Relaxed structures: I4/mmm TiAl3(001) on Pm-3m LaAlO3(100)

4 cells of TiAl3(001) on 4 of LaAlO3(100), with [010] along [010]; the film is strained by −1.1% and −1.1% in the plane and +0.4% along its normal. The learned potential PET-MAD placed the film on the substrate, for up to three pairs of terminations. DFT then relaxed up to 6 Å on each side of the interface, with the rest of the substrate held and the rest of the film rigid, and the same atoms of each slab alone.

The interface (56 Al, 20 La, 60 O and 12 Ti atoms), relaxed in r2SCAN+rVV10:
148
Lattice="7.5497 0 0 0 7.5497 0 0 0 43.2" pbc="T T F"
O 0.111 2.016 6.527
O 3.663 2.019 6.526
O 0.109 5.532 6.527
O 3.662 5.53 6.526
O 5.662 7.549 6.538
Al 5.663 1.917 6.581
O 5.663 3.774 6.627
Al 5.663 5.633 6.581
Al 1.887 1.713 6.686
Al 1.886 5.838 6.687
O 1.888 0 6.816
La 3.849 0.001 8.408
La 7.475 0.002 8.407
O 5.661 1.831 8.423
O 1.887 2.134 8.431
La 3.841 3.777 8.402
La 7.483 3.776 8.402
O 1.887 5.41 8.43
O 5.661 5.715 8.423
O 1.886 7.548 10.196
Al 1.888 1.913 10.313
O 3.782 1.868 10.311
Al 5.662 1.879 10.332
O 7.543 1.874 10.311
O 5.661 3.774 10.281
Al 1.888 5.634 10.313
O 3.781 5.678 10.311
Al 5.662 5.668 10.332
O 7.543 5.672 10.311
O 5.666 7.549 10.341
O 1.892 3.774 10.447
La 0 0 12.194
La 3.775 0 12.194
O 1.887 1.887 12.194
O 5.662 1.887 12.194
La 0 3.775 12.194
La 3.775 3.775 12.194
O 1.887 5.662 12.194
O 5.662 5.662 12.194
O 1.887 0 14.081
O 5.662 0 14.081
O 0 1.887 14.081
Al 1.887 1.887 14.081
O 3.775 1.887 14.081
Al 5.662 1.887 14.081
O 1.887 3.775 14.081
O 5.662 3.775 14.081
O 0 5.662 14.081
Al 1.887 5.662 14.081
O 3.775 5.662 14.081
Al 5.662 5.662 14.081
La 0 0 15.969
La 3.775 0 15.969
O 1.887 1.887 15.969
O 5.662 1.887 15.969
La 0 3.775 15.969
La 3.775 3.775 15.969
O 1.887 5.662 15.969
O 5.662 5.662 15.969
O 1.887 0 17.856
O 5.662 0 17.856
O 0 1.887 17.856
Al 1.887 1.887 17.856
O 3.775 1.887 17.856
Al 5.662 1.887 17.856
O 1.887 3.775 17.856
O 5.662 3.775 17.856
O 0 5.662 17.856
Al 1.887 5.662 17.856
O 3.775 5.662 17.856
Al 5.662 5.662 17.856
La 3.779 0 19.74
La 7.545 0 19.739
O 1.887 1.94 19.749
La 0.003 3.775 19.738
La 3.772 3.775 19.743
O 1.887 5.609 19.749
O 5.664 1.868 19.755
O 5.664 5.681 19.755
O 1.884 0 21.501
Al 1.891 1.872 21.65
O 3.782 1.889 21.633
O 7.545 1.895 21.637
O 5.65 3.775 21.621
Al 1.891 5.678 21.65
O 3.782 5.66 21.634
O 7.545 5.654 21.636
O 5.667 0 21.682
Al 5.661 1.893 21.666
O 1.89 3.775 21.707
Al 5.661 5.657 21.666
La 0.041 0 23.456
La 3.755 0 23.465
La 3.749 3.775 23.483
La 7.548 3.776 23.454
O 1.901 1.7 23.581
O 1.9 5.849 23.581
O 5.665 1.953 23.677
O 5.667 5.596 23.677
O 1.79 3.775 25.174
Ti 1.919 1.855 25.901
Ti 5.7 1.897 25.878
Ti 1.919 5.695 25.901
Ti 5.701 5.652 25.879
Al 0.022 0 26.387
Al 3.84 -0.001 26.39
Al 0.071 3.774 26.397
Al 3.847 3.775 26.458
Al 1.932 0 28.286
Al 5.714 0 28.313
Al 0.054 1.892 28.297
Al 3.821 1.88 28.312
Al 1.937 3.775 28.345
Al 5.718 3.775 28.325
Al 0.054 5.657 28.297
Al 3.821 5.67 28.312
Ti 0.053 0 30.423
Ti 3.821 0 30.425
Ti 0.041 3.775 30.417
Ti 3.829 3.775 30.419
Al 1.935 1.883 30.456
Al 5.712 1.876 30.466
Al 1.935 5.667 30.456
Al 5.712 5.673 30.466
Al 1.935 0 32.58
Al 5.71 0 32.58
Al 0.049 1.888 32.58
Al 3.824 1.888 32.58
Al 1.935 3.775 32.58
Al 5.71 3.775 32.58
Al 0.049 5.663 32.58
Al 3.824 5.663 32.58
Al 0.05 0 34.68
Al 3.824 0 34.68
Ti 1.938 1.887 34.733
Ti 5.713 1.887 34.733
Al 0.05 3.775 34.68
Al 3.824 3.775 34.68
Ti 1.938 5.662 34.733
Ti 5.713 5.662 34.733
Al 1.936 0.001 36.792
Al 5.711 0.001 36.792
Al 0.047 1.89 36.792
Al 3.822 1.89 36.792
Al 1.936 3.776 36.792
Al 5.711 3.776 36.792
Al 0.047 5.665 36.792
Al 3.822 5.665 36.792

The strained slab of I4/mmm TiAl3(001) alone (36 Al and 12 Ti atoms), relaxed in r2SCAN+rVV10:
48
Lattice="7.5497 0 0 0 7.5497 0 0 0 24" pbc="T T F"
Al 3.707 0.003 6.616
Al 7.472 0.003 6.615
Al 3.697 3.778 6.615
Al 7.481 3.778 6.616
Ti 1.814 1.886 6.742
Ti 5.589 1.895 6.742
Ti 1.814 5.67 6.742
Ti 5.589 5.661 6.742
Al 1.814 0.003 8.82
Al 5.589 0.003 8.828
Al 3.702 1.89 8.822
Al 7.476 1.89 8.821
Al 1.814 3.777 8.828
Al 5.589 3.778 8.821
Al 3.702 5.665 8.821
Al 7.476 5.665 8.822
Ti 3.702 0.003 11.001
Ti 7.476 0.003 11.001
Al 1.814 1.89 10.973
Al 5.589 1.891 10.973
Ti 3.702 3.778 11.001
Ti 7.477 3.778 11.001
Al 1.814 5.665 10.973
Al 5.589 5.665 10.973
Al 1.813 0.003 13.135
Al 5.588 0.003 13.135
Al 3.702 1.891 13.135
Al 7.477 1.891 13.135
Al 1.813 3.777 13.135
Al 5.588 3.777 13.135
Al 3.702 5.666 13.135
Al 7.477 5.666 13.135
Al 3.702 0.003 15.235
Al 7.477 0.003 15.235
Al 3.702 3.778 15.235
Al 7.477 3.778 15.235
Ti 1.816 1.89 15.288
Ti 5.591 1.89 15.288
Ti 1.816 5.664 15.288
Ti 5.591 5.664 15.288
Al 1.814 0.004 17.347
Al 5.589 0.004 17.347
Al 3.7 1.893 17.348
Al 7.475 1.893 17.348
Al 1.814 3.779 17.347
Al 5.589 3.779 17.347
Al 3.7 5.667 17.348
Al 7.475 5.667 17.348

The interface (56 Al, 20 La, 60 O and 12 Ti atoms), relaxed in r2SCAN+rVV10:
148
Lattice="7.5497 0 0 0 7.5497 0 0 0 44.8" pbc="T T F"
O 5.663 3.775 6.821
O 1.887 1.883 8.127
La 3.934 3.773 8.115
La 7.397 3.777 8.113
O 1.878 5.673 8.127
O 5.656 1.515 8.275
O 5.662 6.032 8.277
La 3.807 -0.001 8.395
La 7.521 7.549 8.395
O 5.663 3.773 9.906
O 1.889 0 10.093
O 0 1.873 10.108
Al 1.887 1.929 10.058
O 3.774 1.874 10.111
Al 5.662 1.863 10.137
Al 1.886 5.62 10.058
O 0 5.674 10.113
O 3.774 5.673 10.108
Al 5.662 5.685 10.137
O 1.887 3.775 10.192
O 5.662 7.548 10.399
La 0.033 0.003 12.03
La 3.739 0.002 12.029
O 1.886 1.855 12.007
O 5.664 2.01 12.008
La 0.015 3.777 12
La 3.756 3.777 11.998
O 5.661 5.537 12.008
O 1.888 5.694 12.007
O 1.887 0 13.895
O 5.662 0 13.895
O 0 1.887 13.895
Al 1.887 1.887 13.895
O 3.775 1.887 13.895
Al 5.662 1.887 13.895
O 1.887 3.775 13.895
O 5.662 3.775 13.895
O 0 5.662 13.895
Al 1.887 5.662 13.895
O 3.775 5.662 13.895
Al 5.662 5.662 13.895
La 0 0 15.783
La 3.775 0 15.783
O 1.887 1.887 15.783
O 5.662 1.887 15.783
La 0 3.775 15.783
La 3.775 3.775 15.783
O 1.887 5.662 15.783
O 5.662 5.662 15.783
O 1.887 0 17.67
O 5.662 0 17.67
O 0 1.887 17.67
Al 1.887 1.887 17.67
O 3.775 1.887 17.67
Al 5.662 1.887 17.67
O 1.887 3.775 17.67
O 5.662 3.775 17.67
O 0 5.662 17.67
Al 1.887 5.662 17.67
O 3.775 5.662 17.67
Al 5.662 5.662 17.67
La 0 0 19.558
La 3.775 0 19.558
O 1.887 1.887 19.558
O 5.662 1.887 19.558
La 0 3.775 19.558
La 3.775 3.775 19.558
O 1.887 5.662 19.558
O 5.662 5.662 19.558
O 1.887 0 21.35
O 5.661 3.774 21.318
Al 1.888 1.874 21.432
Al 1.887 5.675 21.432
O 3.783 1.882 21.463
Al 5.663 1.92 21.464
O 7.542 1.883 21.463
O 1.888 3.775 21.481
Al 5.662 5.629 21.464
O 3.783 5.668 21.463
O 7.542 5.667 21.463
O 5.663 0 21.596
La 0.067 -0.001 23.342
La 3.709 0 23.342
O 1.887 1.763 23.314
La 0.033 3.774 23.335
La 3.742 3.775 23.334
O 1.888 5.786 23.314
O 5.662 2.218 23.434
O 5.662 5.332 23.434
O 5.662 0 24.707
O 1.888 3.774 24.877
O 1.888 -0.001 25.25
Al 5.662 1.7 25.238
Al 1.888 1.935 25.189
Al 1.888 5.613 25.188
Al 5.662 5.849 25.238
O 3.791 1.904 25.252
O 7.534 1.904 25.252
O 3.791 5.645 25.252
O 7.534 5.645 25.252
Al 1.888 -0.001 27.228
Ti 3.819 1.922 27.321
Ti 7.506 1.922 27.321
Ti 3.819 5.626 27.321
Ti 7.506 5.626 27.321
Al 1.888 3.774 27.491
Al 5.663 3.774 27.528
Al 5.662 -0.001 27.644
Al 3.739 -0.001 29.515
Al 1.888 1.885 29.515
Al 0.013 3.774 29.548
Al 3.763 3.774 29.548
Al 1.888 5.663 29.515
Al 0.037 7.549 29.515
Al 5.663 1.899 29.579
Al 5.663 5.65 29.579
Al 0.007 1.883 31.683
Al 3.768 1.883 31.683
Ti 1.888 3.774 31.68
Ti 5.662 3.774 31.674
Al 0.007 5.665 31.683
Al 3.768 5.665 31.683
Ti 1.888 7.549 31.657
Ti 5.663 7.549 31.677
Al 1.888 1.887 33.819
Al 5.663 1.887 33.819
Al 3.774 3.774 33.819
Al 7.549 3.774 33.819
Al 1.888 5.662 33.819
Al 5.663 5.662 33.819
Al 3.774 7.549 33.819
Al 7.549 7.549 33.819
Al 1.888 -0.001 35.919
Al 5.663 -0.001 35.919
Al 1.888 3.774 35.919
Al 5.663 3.774 35.919
Ti 0.002 1.886 35.972
Ti 3.777 1.886 35.972
Ti 0.002 5.661 35.972
Ti 3.777 5.661 35.972
Al 0 0.001 38.031
Al 3.775 0.001 38.031
Al 1.886 1.889 38.032
Al 5.661 1.889 38.032
Al 0 3.776 38.031
Al 3.775 3.776 38.031
Al 1.886 5.664 38.032
Al 5.661 5.664 38.032

The interface (56 Al, 20 La, 60 O and 12 Ti atoms), relaxed in r2SCAN+rVV10:
148
Lattice="7.5497 0 0 0 7.5497 0 0 0 44.8" pbc="T T F"
O 5.663 3.775 6.918
O 1.887 1.883 8.223
La 3.934 3.773 8.211
La 7.397 3.777 8.209
O 1.878 5.673 8.224
O 5.656 1.515 8.372
O 5.662 6.032 8.373
La 3.807 -0.001 8.491
La 7.521 7.549 8.491
O 5.663 3.773 10.003
O 1.889 0 10.189
O 0 1.873 10.204
Al 1.887 1.929 10.154
O 3.774 1.874 10.207
Al 5.662 1.863 10.233
Al 1.886 5.62 10.155
O 0 5.674 10.209
O 3.774 5.673 10.204
Al 5.662 5.685 10.233
O 1.887 3.775 10.289
O 5.662 7.548 10.495
La 0.033 0.003 12.127
La 3.739 0.002 12.126
O 1.886 1.855 12.103
O 5.664 2.01 12.105
La 0.015 3.777 12.096
La 3.756 3.777 12.095
O 5.661 5.537 12.104
O 1.888 5.694 12.103
O 1.887 0 13.992
O 5.662 0 13.992
O 0 1.887 13.992
Al 1.887 1.887 13.992
O 3.775 1.887 13.992
Al 5.662 1.887 13.992
O 1.887 3.775 13.992
O 5.662 3.775 13.992
O 0 5.662 13.992
Al 1.887 5.662 13.992
O 3.775 5.662 13.992
Al 5.662 5.662 13.992
La 0 0 15.879
La 3.775 0 15.879
O 1.887 1.887 15.879
O 5.662 1.887 15.879
La 0 3.775 15.879
La 3.775 3.775 15.879
O 1.887 5.662 15.879
O 5.662 5.662 15.879
O 1.887 0 17.767
O 5.662 0 17.767
O 0 1.887 17.767
Al 1.887 1.887 17.767
O 3.775 1.887 17.767
Al 5.662 1.887 17.767
O 1.887 3.775 17.767
O 5.662 3.775 17.767
O 0 5.662 17.767
Al 1.887 5.662 17.767
O 3.775 5.662 17.767
Al 5.662 5.662 17.767
La 0 0 19.654
La 3.775 0 19.654
O 1.887 1.887 19.654
O 5.662 1.887 19.654
La 0 3.775 19.654
La 3.775 3.775 19.654
O 1.887 5.662 19.654
O 5.662 5.662 19.654
O 1.881 0 21.529
Al 1.888 1.882 21.533
O 3.778 1.877 21.544
Al 5.662 1.896 21.54
O 7.547 1.891 21.544
O 1.895 3.775 21.548
O 5.655 3.775 21.515
Al 1.888 5.668 21.533
O 3.778 5.673 21.544
Al 5.663 5.654 21.54
O 7.547 5.659 21.544
O 5.669 0 21.595
O 1.888 1.867 23.415
O 5.663 1.96 23.447
La 0.012 3.775 23.444
La 3.764 3.775 23.443
O 5.663 5.59 23.446
O 1.888 5.683 23.415
La 0.009 0 23.462
La 3.767 0 23.462
O 1.89 0 25.284
O 5.662 0 25.295
Al 1.888 1.893 25.255
O 3.781 1.903 25.283
Al 5.663 1.881 25.286
O 7.545 1.9 25.283
O 1.887 3.775 25.257
O 3.781 5.647 25.283
O 7.545 5.649 25.283
Al 1.888 5.656 25.255
Al 5.663 5.669 25.286
Al 1.889 0 27.28
Al 5.663 0 27.309
Al 0.016 1.907 27.279
Al 3.761 1.908 27.279
Al 1.888 3.775 27.291
Al 5.664 3.775 27.253
Al 0.016 5.643 27.279
Al 3.761 5.641 27.279
Ti 3.781 0 29.25
Ti 7.545 0 29.25
Ti 0.005 3.775 29.268
Ti 3.772 3.775 29.268
Al 1.889 1.884 29.396
Al 5.663 1.898 29.392
Al 1.889 5.666 29.396
Al 5.663 5.652 29.392
Al 1.889 0 31.452
Al 5.663 0 31.451
Al -0.001 1.888 31.454
Al 3.778 1.888 31.454
Al 1.889 3.775 31.454
Al 5.663 3.775 31.454
Al -0.001 5.662 31.454
Al 3.778 5.662 31.454
Al 0.001 0 33.636
Al 3.775 0 33.636
Ti 1.889 1.887 33.575
Ti 5.664 1.887 33.575
Al 0.001 3.775 33.636
Al 3.775 3.775 33.636
Ti 1.889 5.662 33.575
Ti 5.664 5.662 33.575
Al 1.887 0 35.781
Al 5.662 0 35.781
Al 0 1.888 35.782
Al 3.775 1.888 35.782
Al 1.887 3.775 35.781
Al 5.662 3.775 35.781
Al 0 5.663 35.782
Al 3.775 5.663 35.782
Ti 3.774 3.772 37.843
Ti 7.549 3.772 37.843
Ti 3.774 7.547 37.843
Ti 7.549 7.547 37.843
Al 1.887 1.885 37.938
Al 5.662 1.885 37.938
Al 1.887 5.66 37.938
Al 5.662 5.66 37.938

The strained slab of I4/mmm TiAl3(001) alone (36 Al and 12 Ti atoms), relaxed in r2SCAN+rVV10:
48
Lattice="7.5497 0 0 0 7.5497 0 0 0 24" pbc="T T F"
Al 1.897 0.004 6.68
Al 5.672 0.001 6.68
Al 0.009 1.89 6.68
Al 3.786 1.89 6.68
Al 1.898 3.776 6.681
Al 5.672 3.778 6.68
Al 0.011 5.665 6.681
Al 3.784 5.665 6.68
Ti 0.01 0.003 8.692
Ti 3.785 0.003 8.692
Ti 0.01 3.777 8.692
Ti 3.785 3.777 8.692
Al 1.897 1.89 8.786
Al 5.672 1.89 8.786
Al 1.897 5.665 8.786
Al 5.672 5.665 8.786
Al 1.897 0.002 10.855
Al 5.672 0.002 10.856
Al 0.01 1.89 10.856
Al 3.785 1.89 10.855
Al 1.897 3.777 10.856
Al 5.672 3.777 10.856
Al 0.01 5.665 10.856
Al 3.785 5.665 10.855
Al 0.009 0.003 13.039
Al 3.784 0.003 13.039
Ti 1.898 1.89 12.977
Ti 5.673 1.89 12.977
Al 0.009 3.777 13.039
Al 3.784 3.777 13.039
Ti 1.898 5.665 12.977
Ti 5.673 5.665 12.977
Al 1.896 0.003 15.183
Al 5.671 0.003 15.183
Al 0.009 1.89 15.184
Al 3.784 1.89 15.184
Al 1.896 3.777 15.183
Al 5.671 3.777 15.183
Al 0.009 5.665 15.184
Al 3.784 5.665 15.184
Ti 0.008 0 17.246
Ti 3.783 0 17.246
Ti 0.008 3.775 17.246
Ti 3.783 3.775 17.246
Al 1.896 1.887 17.34
Al 5.67 1.887 17.34
Al 1.896 5.662 17.34
Al 5.67 5.662 17.34
